Relaxed structures: amorphous Ge24As12Te64

A learned potential made each cell by melting and quenching, and DFT then relaxed it at 0 K.

A cell of the glass, with its volume free (12 As, 24 Ge and 64 Te atoms), relaxed in r2SCAN+rVV10:
100
Lattice="14.9263 0 0 0 14.9263 0 0 0 14.9263" pbc="T T T"
As 4.798 0.402 0.098
Te 13.592 6.914 0.103
Te 12.731 13.095 0.101
Te 7.054 8.858 0.224
Ge 10.159 14.252 0.174
As 13.886 9.547 0.403
Te 6.837 13.688 0.351
Te 1.513 9.297 0.885
Te 2.115 13.358 0.885
Te 0.54 0.851 0.965
Te 13.743 3.534 0.984
Te 9.598 10.638 1.19
Te 10.36 1.779 1.365
Ge 1.645 3.82 1.379
Te 9.974 5.538 1.57
Te 4.772 3.878 1.992
Te 5.189 9.817 2.125
As 8.02 1.237 2.543
Te 4.338 1.087 2.581
Te 10.537 12.754 2.809
Te 1.523 6.102 3.04
Te 11.666 6.86 3.301
Ge 1.155 10.251 3.296
Ge 1.339 12.745 3.278
Ge 13.736 3.399 3.585
As 7.275 9.844 3.709
Te 14.007 14.089 3.657
Ge 8.534 14.119 3.902
Te 7.412 7.276 4.229
Te 6.08 13.285 4.176
Te 11.588 2.093 4.309
Te 13.748 9.759 4.348
Te 7.621 3 4.439
Te 0.961 2.155 4.457
As 14.303 5.583 4.718
Te 3.018 9.377 4.853
Ge 9.862 7.567 5.04
Te 2.84 13.53 5.232
As 1.633 4.591 5.3
Te 10.314 10.032 5.669
Te 6.398 11.113 5.872
Ge 14.873 11.155 6.307
Te 9.406 14.481 6.337
Te 13.597 13.472 6.374
Te 5.223 5.262 6.64
Ge 7.882 1.622 6.664
Ge 2.516 11.274 6.668
Ge 12.608 4.887 6.814
Te 12.495 2.319 6.972
As 10.022 5.993 6.953
Te 5.298 1.219 7.261
Ge 7.514 6.218 7.707
Te 1.209 7.104 7.706
Ge 4.06 7.528 7.992
Ge 9.446 9.536 8.078
Te 2.022 3.17 8.255
Te 6.905 8.749 8.327
Te 9.336 2.878 8.483
Te 13.822 10.31 8.664
Te 1.384 14.218 8.666
Ge 4.677 3.682 8.873
Te 10.837 7.48 8.904
Te 6.38 12.568 8.98
Te 10.352 11.768 9.129
Te 13.448 5.316 9.326
Ge 0.999 8.917 9.605
Ge 5.338 14.858 9.589
Te 3.264 10.291 9.697
Te 7.653 4.609 9.809
Ge 1.51 5.278 9.806
Ge 14.401 12.711 9.8
Te 14.093 1.355 10.023
Te 4.188 6.207 10.324
As 8.971 0.148 10.547
Ge 8.411 12.615 10.635
As 12.468 14.263 10.685
Te 3.066 14.772 10.85
Te 12.228 3.345 10.897
Te 6.724 1.189 11.415
Te 0.213 7.753 11.84
Te 4.149 9.04 12.072
Te 0.569 11.991 12.154
Te 8.223 7.294 12.277
Te 11.446 9.646 12.356
Te 10.536 0.766 12.53
Te 7.781 10.816 12.529
Te 10.458 5.7 12.583
Ge 13.751 13.969 12.836
Te 3.656 3.124 12.864
As 6.339 5.469 12.897
Ge 13.963 9.855 12.889
As 5.991 12.706 12.961
Te 0.35 1.154 13.095
Ge 10.304 11.802 13.695
Te 3.991 11.221 13.797
Te 2.069 5.139 13.912
Te 7.937 3.731 14.103
Ge 5.567 2.756 14.697
As 10.952 7.224 14.675
Te 5.091 6.799 14.852

A cell of the glass, with its volume free (12 As, 24 Ge and 64 Te atoms), relaxed in r2SCAN+rVV10:
100
Lattice="14.9361 0 0 0 14.9361 0 0 0 14.9361" pbc="T T T"
Te 8.619 2.203 0.032
Te 6.03 5.42 0.244
Te 14.022 8.932 0.467
Te 7.539 13.713 0.881
Te 4.18 1.086 0.988
Te 2.502 11.585 1.034
Te 12.792 2.859 1.103
Te 10.389 11.199 1.082
Te 6.503 9.739 1.17
Te 14.127 13.216 1.529
Te 9.733 7.151 1.651
Ge 7.058 7.239 1.796
Te 2.748 7.611 1.757
Ge 12.886 10.905 1.83
Te 13.13 6.8 1.959
Ge 4.082 9.784 2.16
Te 0.149 1.438 2.392
Te 8.752 3.473 2.557
Te 10.768 14.693 2.654
Te 0.388 5.212 2.91
Ge 11.049 2.307 3.025
Te 6.017 12.591 2.997
Ge 4.745 14.848 3.307
Te 3.395 3.867 3.455
Ge 3.762 6.424 3.832
Ge 0.429 13.059 3.886
Te 6.313 6.803 4.277
Te 12.898 10.322 4.341
Te 0.912 10.521 4.385
Ge 8.873 14.014 4.39
Te 9.779 11.484 4.474
Te 3.969 10.612 4.63
Te 2.443 14.719 4.583
Te 10.28 7.429 4.766
Te 6.418 1.438 4.885
Ge 14.184 1.729 4.872
Te 12.021 3.276 5.258
Te 9.402 4.879 5.535
As 0.249 5.686 5.483
As 7.658 10.416 5.646
Te 13.936 14.199 5.795
Ge 3.494 2.58 5.862
Te 2.373 7.198 5.918
Te 0.848 3.283 6.564
Te 9.786 0.004 6.704
As 8.78 8.42 6.689
Te 13.953 8.258 7.036
Ge 7.279 0.368 7.18
As 6.975 4.178 7.505
Te 4.241 4.443 7.727
As 8.063 11.807 7.696
As 10.555 9.704 7.832
Te 1.746 11.528 8.002
As 6.058 13.314 8.038
Te 3.334 0.397 8.247
As 11.812 7.619 8.396
Te 5.316 8.488 8.404
Ge 14.4 10.397 8.413
Te 12.433 12.069 8.75
Te 7.657 2.182 9.048
Te 11.714 4.168 8.995
Te 13.857 0.984 9.199
As 7.547 6.012 9.225
Ge 7.128 10.131 9.263
Ge 4.359 2.526 9.668
Te 1.754 7.414 9.706
Te 9.369 9.164 10.14
Ge 3.564 9.514 10.241
Ge 1.207 12.594 10.336
Te 9.562 13.522 10.317
Ge 13.873 13.593 10.329
Ge 6.912 13.527 10.415
Ge 14.857 9.147 10.466
Te 9.513 4.803 10.561
Te 1.989 3.328 10.798
Te 3.156 14.223 10.856
Te 12.58 8.011 10.981
Te 13.44 4.812 11.17
Te 6.136 4.985 11.244
Ge 13.579 2.169 11.511
Te 6.199 11.239 11.454
Ge 2.804 6.097 11.887
Te 10.932 1.729 12.054
Te 6.328 0.558 12.176
Te 0.927 10.74 12.257
As 13.417 13.517 12.794
Te 4.077 8.504 12.871
As 9.53 13.165 12.895
Ge 6.133 6.932 13.034
Te 8.211 8.501 13.11
Te 3.382 3.094 13.203
Te 14.861 0.691 13.273
Te 10.943 10.952 13.261
Te 0.52 6.238 13.374
Te 3.863 12.289 13.705
As 11.39 14.645 13.662
Te 9.938 6.413 13.841
Ge 10.737 3.468 14.19
Ge 5.443 14.292 14.398
Te 1.228 3.912 14.741

A cell of the glass, with its volume free (12 As, 24 Ge and 64 Te atoms), relaxed in r2SCAN+rVV10:
100
Lattice="14.9349 0 0 0 14.9349 0 0 0 14.9349" pbc="T T T"
Te 0.883 7.384 0.027
Te 2.149 12.518 0.042
Te 8.464 1.256 0.495
Te 6.036 4.361 0.56
Te 12.478 2.113 0.712
Te 0.353 3.988 0.761
Te 11.938 5.934 0.869
Ge 11.014 14.568 1.005
As 9.575 7.154 1.05
As 0.907 1.453 1.32
Te 5.47 13.054 1.432
Te 13.458 13.087 1.45
As 2.499 5.47 1.45
Ge 3.307 1.379 1.926
Ge 13.45 10.355 1.855
Te 7.021 8.972 2.017
Te 9.351 12.506 2.171
Ge 7.616 14.355 2.201
Te 8.6 5.073 2.455
Te 4.304 9.316 2.465
Te 4.237 3.598 3.01
Te 12.741 2.652 3.407
Te 11.342 9.966 3.391
Te 3.912 14.266 3.435
Te 0.661 10.278 3.476
As 6.917 6.687 3.629
Ge 0.36 2.029 3.672
Te 1.211 6.079 3.675
Te 9.536 1.822 4.197
Te 6.968 0.665 4.394
Ge 1.951 3.718 4.651
Te 7.409 10.79 4.78
Te 12.154 6.231 5.022
Ge 4.934 9.863 4.963
Te 0.528 14.736 5.028
Te 11.454 13.368 5.148
Ge 12.228 8.8 5.539
Te 4.14 7.471 5.828
Ge 14.589 9.638 5.782
Te 6.375 4.777 5.881
As 7.993 6.874 5.927
As 9.935 5.24 6.012
Ge 10.792 0.726 6.22
Te 3.422 11.575 6.214
Te 2.776 0.626 6.42
As 5.415 13.245 6.797
As 12.637 2.28 6.944
Te 1.073 4.241 7.14
As 7.764 2.886 7.213
Te 1.132 8.033 7.229
Te 10.622 9.704 7.415
Te 7.387 11.66 7.416
Ge 11.705 12.074 7.363
Te 14.385 11.771 7.508
Te 9.071 0.257 8.075
Ge 1.284 1.851 8.214
As 5.282 7.259 8.198
Te 13.86 0.65 8.569
Te 10.37 5.716 8.601
Te 5.618 2.319 8.673
Te 13.774 7.761 8.74
Ge 11.829 3.488 9.002
As 4.682 14.174 9.019
Te 4.546 9.591 9.159
Te 7.654 4.226 9.419
Te 10.872 13.475 9.429
Te 3.511 5.852 9.651
Ge 14.132 10.148 9.667
Te 14.103 4.521 9.796
Te 2.613 12.716 9.794
As 6.497 13.152 10.393
Te 2.547 2.134 10.532
Te 8.269 9.405 10.685
Te 11.322 1.934 11.131
Te 12.125 10.982 11.097
Ge 5.778 8.82 11.315
Te 7.134 0.568 11.446
Te 1.077 10.118 11.458
Ge 2.023 14.667 11.474
Te 5.288 6.237 11.742
Te 12.001 7.404 11.768
Te 0.776 6.332 12.446
Te 14.538 14.804 12.418
Te 9.777 3.81 12.471
Ge 5.326 12.478 12.481
Ge 9.712 8.393 12.629
Te 14.159 3.896 12.708
Ge 13.904 10.56 13.034
Te 4.472 10.081 13.182
Te 11.087 14.071 13.233
Ge 11.851 5.236 13.266
Ge 3.504 13.976 13.327
Ge 8.537 14.491 13.433
Te 4.023 3.535 13.64
Te 8.279 6.502 13.768
Ge 14.638 12.739 14.035
Te 7.419 12.191 14.06
Te 10.472 10.027 14.51
Te 4.799 0.999 14.644
Ge 12.986 8.807 14.687

A cell of the glass, with its volume free (12 As, 24 Ge and 64 Te atoms), relaxed in r2SCAN+rVV10:
100
Lattice="15.0122 0 0 0 15.0122 0 0 0 15.0122" pbc="T T T"
Ge 12.895 1.43 0.068
Te 14.714 11.176 0.177
Ge 0.391 13.682 0.366
Te 2.541 2.376 0.572
Te 7.738 11.729 0.756
Te 10.281 1.459 0.985
Ge 9.436 9.808 1.239
Te 14.071 3.656 1.361
Te 6.369 0.452 1.534
Te 6.178 4.684 1.551
Te 2.667 13.521 1.587
Ge 4.767 2.483 1.842
Ge 11.119 13.736 1.782
Te 2.991 9.128 1.965
Ge 1.51 11.247 2.108
Te 13.723 14.799 2.115
As 12.617 5.782 2.181
Te 11.661 10.552 2.459
Te 8.527 7.681 2.614
Te 4.362 6.181 2.99
Te 10.789 4.721 3.635
Te 14.613 6.711 3.727
Te 6.516 9.736 3.771
Ge 6.708 0.288 4.149
Te 14.874 11.527 4.147
Te 4.45 11.704 4.24
Te 4.009 2.672 4.322
As 10.627 7.556 4.308
Te 8.417 13.267 4.397
Te 11.76 1.485 4.608
As 4.253 0.103 4.676
Te 0.165 4.31 4.912
As 5.677 7.491 4.92
Te 10.327 10.335 5.021
Te 7.553 2.555 5.18
Te 0.432 0.758 5.405
Te 3.244 7.967 5.897
Ge 9.677 1.514 6.18
Ge 3.284 10.585 6.222
Te 9.842 6.095 6.367
Te 12.869 9.08 6.447
As 0.856 11.006 6.5
Ge 9.58 14.101 6.587
Ge 13.141 0.685 6.665
Te 2.837 4.3 7.145
Te 12.052 13.261 7.162
Te 4.362 0.162 7.316
Te 13.676 4.376 7.313
Te 8.207 9.696 7.376
Ge 1.77 0.162 7.539
Te 0.261 7.753 7.513
Te 10.145 2.914 8.296
Te 0.697 12.94 8.309
Te 4.558 11.15 8.391
Te 6.039 5.942 8.544
As 9.361 7.628 8.47
Te 8.017 13.559 8.641
Ge 0.862 3.931 8.745
Ge 11.622 8.606 8.7
Ge 12.839 2.033 8.828
As 4.717 3.747 8.928
As 0.468 9.751 9.197
Ge 8.77 11.141 9.5
Te 0.791 1.439 9.613
As 13.131 6.969 9.876
Ge 2.856 9.951 9.959
Te 11.876 14.628 10.122
Ge 9.37 0.771 10.152
Te 11.236 10.693 10.285
As 1.282 5.396 10.712
Te 4.287 14.385 10.733
Te 7.427 5.041 10.841
Te 4.089 7.9 10.967
Te 6.065 1.437 11.071
Te 10.905 6.259 11.134
Te 3.44 3.984 11.264
Te 14.513 8.687 11.42
Te 6.98 10.854 11.427
Te 2.214 11.638 11.869
Te 11.404 1.843 11.985
Te 14.656 3.871 12.138
Ge 8.02 8.351 12.137
Te 7.862 14.473 12.56
Ge 5.815 5.104 13.05
Te 0.491 0.014 13.145
Te 3.174 0.616 13.228
As 11.848 5.19 13.345
Ge 4.069 8.76 13.425
Ge 9.059 11.865 13.38
Te 8.203 3.635 13.594
Te 4.337 11.341 13.603
Ge 10.116 0.275 13.667
Te 10.152 9.304 13.751
Te 11.654 13.202 14.119
Te 13.327 7.208 14.239
Te 6.375 7.752 14.28
Ge 0.001 5.182 14.384
As 1.988 8.326 14.677
Te 9.711 5.563 14.858
Te 2.476 5.745 14.923

A cell of the glass, with its volume free (12 As, 24 Ge and 64 Te atoms), relaxed in r2SCAN+rVV10:
100
Lattice="14.8712 0 0 0 14.8712 0 0 0 14.8712" pbc="T T T"
Te 12.221 9.351 0.265
Te 6.449 12.947 0.329
Te 3.517 3.183 0.37
As 14.568 3.111 0.464
Ge 6.472 7.134 0.518
Ge 14.741 12.319 0.526
Te 1.008 9.807 0.579
Te 3.697 10.48 0.683
Te 9.766 12.783 0.737
As 9.071 4.171 1.267
Te 0.191 5.595 1.251
As 11.472 4.754 1.508
Te 3.428 0.064 1.769
Te 4.207 7.192 1.771
Te 12.12 0.134 1.861
Te 6.657 0.659 2.114
Te 8.442 6.583 2.214
Te 9.482 10.539 2.362
Ge 9.405 0.059 2.548
Te 12.598 8.009 2.656
Te 1.189 13.399 2.673
Te 4.97 4.715 2.783
Te 14.01 2.014 2.859
Te 13.303 11.902 2.933
Te 8.534 2.731 3.438
As 14.565 9.638 3.52
Te 6.931 10.788 3.464
Ge 11.777 3.457 3.69
Ge 0.346 5.449 3.872
Te 2.014 7.356 4.627
Te 6.629 5.991 4.688
Te 2.695 11.187 4.705
Te 1.547 3.381 5.015
Te 9.707 13.808 5.06
Te 5.138 14.151 5.105
Te 12.914 5.515 5.172
Te 4.789 2.165 5.528
Ge 8.241 11.701 5.538
Te 9.993 9.594 5.752
Ge 12.067 11.659 5.807
Te 4.605 9.326 5.975
Te 12.721 1.587 6.145
Te 13.916 9.498 6.147
Te 14.678 13.466 6.108
Ge 2.576 5.447 6.32
As 7.2 1.621 6.469
Te 9.758 5.459 6.588
As 1.096 11.258 6.824
Te 5.048 4.926 6.925
Ge 14.088 3.755 7.277
Ge 8.551 3.407 7.579
Ge 5.479 13.819 7.649
Te 7.168 11.814 7.946
Ge 14.097 0.356 8.014
Te 9.999 1.22 8.176
As 3.298 9.072 8.22
Te 1.088 6.063 8.446
Ge 10.45 9.565 8.356
Te 11.385 12.023 8.544
As 6.026 1.196 8.601
Te 1.186 1.861 8.935
Te 3.193 13.334 8.869
Te 12.329 7.818 9.021
Ge 9.95 6.096 9.344
Te 12.24 3.963 9.445
Te 14.087 11.031 9.556
Te 7.498 4.496 9.726
Te 4.849 7.607 9.738
Te 8.484 8.622 9.746
Ge 3.633 10.951 9.804
Ge 8.113 0.797 9.922
Te 12.734 0.201 10.405
Ge 2.899 5.958 10.351
Te 3.819 3.563 10.878
Te 8.169 13.288 10.989
Ge 14.693 1.895 11.248
As 14.089 4.336 11.206
Te 1.556 10.099 11.167
Ge 13.893 12.843 11.414
Ge 11.71 8.189 11.644
Te 5.421 11.266 11.719
Te 8.49 2.68 11.763
Te 10.33 10.431 11.819
Te 10.485 5.977 12.508
Te 1.44 13.073 12.482
Te 2.061 6.501 12.791
Te 5.169 0.854 12.863
Te 13.887 8.532 13.038
Ge 3.968 4.765 13.235
Te 6.457 5.689 13.206
Te 12.064 12.245 13.2
Ge 7.404 14.405 13.222
As 12.87 5.15 13.275
Te 0.883 0.838 13.397
As 4.69 9.321 13.354
Te 9.44 0.886 14.009
Ge 3.942 13.604 14.314
Te 7.081 9.49 14.475
As 12.191 3.17 14.624
Ge 6.196 2.531 14.8

A cell of the glass, with its volume free (12 As, 24 Ge and 64 Te atoms), relaxed in r2SCAN+rVV10:
100
Lattice="15.0635 0 0 0 15.0635 0 0 0 15.0635" pbc="T T T"
Ge 6.083 11.864 0.123
Te 9.124 4.116 0.276
As 10.513 6.407 0.301
As 3.262 7.563 0.449
Te 0.526 0.173 0.491
Ge 14.011 11.378 0.545
Te 3.749 12.961 0.558
Ge 15.006 6.621 0.688
As 5.115 3.547 1.118
Te 6.671 1.463 1.51
Te 12.441 3.441 1.459
Te 2.113 5.457 1.623
Te 0.853 10.189 1.852
Te 8.515 9.12 2.042
Te 13.07 13.158 2.206
Te 0.701 2.277 2.332
As 6.999 11.225 2.388
Te 10.793 11.211 2.504
Te 13.639 7.629 2.668
Te 9.865 0.211 2.952
Te 3.367 1.651 3.057
Ge 8.248 3.02 3.066
Ge 3.926 12.506 3.129
Te 6.094 4.883 3.214
Te 4.821 10.047 3.21
Ge 12.482 5.359 3.293
Te 10 5.984 3.794
Ge 14.748 11.437 4.014
Ge 9.652 12.967 4.18
Te 1.759 13.261 4.391
Te 5.755 13.999 4.398
Te 11.856 1.795 4.456
Ge 5.071 2.939 4.809
As 7.443 12.066 5.035
Te 13.703 4.123 5.22
Te 7.635 1.81 5.618
Te 12.276 8.707 5.944
Te 8.373 8.788 6.041
Te 1.036 9.85 6.031
Ge 10.04 2.693 6.236
Ge 9.93 5.204 6.249
Te 2.364 7.339 6.25
Te 11.358 13.058 6.16
Te 0.954 1.37 6.255
Te 3.469 4.422 6.437
Ge 3.686 12.71 6.82
Te 7.675 6.207 7.075
Te 4.956 10.08 7.137
As 14.949 12.769 7.062
Te 3.419 0.591 7.388
Ge 11.129 10.7 7.363
Ge 11.485 6.683 7.479
Te 7.921 12.74 7.649
Te 14.195 0.115 7.827
Ge 14.388 8.825 7.831
Te 13.614 5.328 8.097
Ge 3.434 8.381 8.424
Ge 8.855 9.952 8.412
Te 7.167 3.299 8.452
Te 10.308 1.689 8.643
Ge 4.805 4.47 8.675
As 5.574 12.201 8.683
Te 13.358 11.247 8.8
Te 1.792 12.416 8.89
Te 1.418 3.876 9.266
Te 10.308 7.64 9.617
Te 5.141 6.87 9.71
Ge 3.651 1.152 9.971
As 10.311 3.884 10.135
Te 1.734 9.558 10.124
Te 6.077 0.102 10.243
As 3.6 3.531 10.62
Ge 12 9.546 10.646
Te 13.38 5.887 10.915
Te 7.816 4.13 11.111
Te 6.054 10.848 11.123
Te 1.568 0.026 11.232
Ge 14.844 3.743 11.301
Te 13.401 1.558 11.4
Te 9.933 10.984 11.545
Te 1.533 7.039 12.031
Te 3.866 12.236 11.983
Te 13.074 12.904 12.13
Te 11.067 2.65 12.325
Ge 5.371 14.353 12.626
Te 13.309 8.704 12.877
Te 4.108 6.7 13.172
Te 9.46 7.501 13.303
Ge 1.843 1.323 13.523
Te 1.115 3.88 13.544
Te 4.463 1.579 13.636
Te 0.275 12.486 13.645
As 11.109 12.008 13.678
Te 7.533 13.613 13.892
Te 6.184 9.556 13.976
Te 6.627 4.986 14.391
Te 12.927 5.346 14.434
As 1.135 8.401 14.409
Ge 8.869 9.882 14.433
As 12.083 10.004 14.795
